Relaxed structures from a DFT study of the aqueous equilibrium [Co(H2PO4)(H2O)5]²⁺ ⇌ [Co(HPO4)(H2O)5]⁺ + H⁺; ligand, in any protonation state: phosphate

They can include metastable forms and fragments. Learned potentials proposed many of the starting structures.

A dissolved species with 12 outer waters (1 Co, 35 H, 21 O and 1 P atoms, charge +1, singlet), relaxed in B3LYP-D4 in a continuum of water:
58
pbc="F F F"
Co 0.151 -0.349 -0.499
O -1.671 0.106 -0.244
P -2.216 0.8 1.052
O -1.564 2.166 1.199
O -2.002 -0.133 2.235
O -3.762 1.018 0.771
O 0.774 1.335 0.175
O -0.1 0.365 -2.276
O -0.395 -2.07 -1.184
O 1.992 -0.813 -0.862
O 0.297 -1.091 1.27
H 0.978 -0.613 1.831
H 0.76 0.506 -2.753
H -0.591 -2.74 -0.453
H 2.14 -1.796 -0.746
H 0.005 1.832 0.565
H -1.256 -1.967 -1.659
H -4.25 0.156 0.561
H -0.522 1.263 -2.187
H -0.563 -0.898 1.744
H 1.175 1.924 -0.526
H 2.639 -0.355 -0.223
O -1.099 2.853 -1.802
H -1.407 2.813 -0.876
H -1.838 3.223 -2.309
O -2.969 -1.428 -1.984
H -3.145 -1.041 -2.855
H -2.631 -0.688 -1.421
O 0.154 2.3 3.378
H 0.553 3.183 3.361
H -0.501 2.3 2.639
O 1.893 0.272 2.891
H 1.302 1.045 3.103
H 2.09 -0.16 3.736
O 3.675 0.324 0.772
H 3.797 1.269 0.513
H 3.143 0.359 1.598
O 1.741 2.976 -1.703
H 2.026 2.328 -2.382
H 0.826 3.228 -1.939
O 2.405 0.71 -3.184
H 2.751 0.419 -4.041
H 2.648 0.023 -2.531
O 3.886 3 0.107
H 4.692 3.256 -0.367
H 3.158 3.143 -0.533
O -4.856 -1.317 0.166
H -4.349 -1.877 0.8
H -4.407 -1.473 -0.691
O -3.083 -2.571 1.904
H -2.693 -1.68 2.123
H -3.395 -2.941 2.743
O 2.386 -3.413 -0.437
H 2.904 -3.868 -1.12
H 1.522 -3.858 -0.447
O -1.055 -3.87 0.61
H -1.789 -3.451 1.129
H -0.352 -4.033 1.258
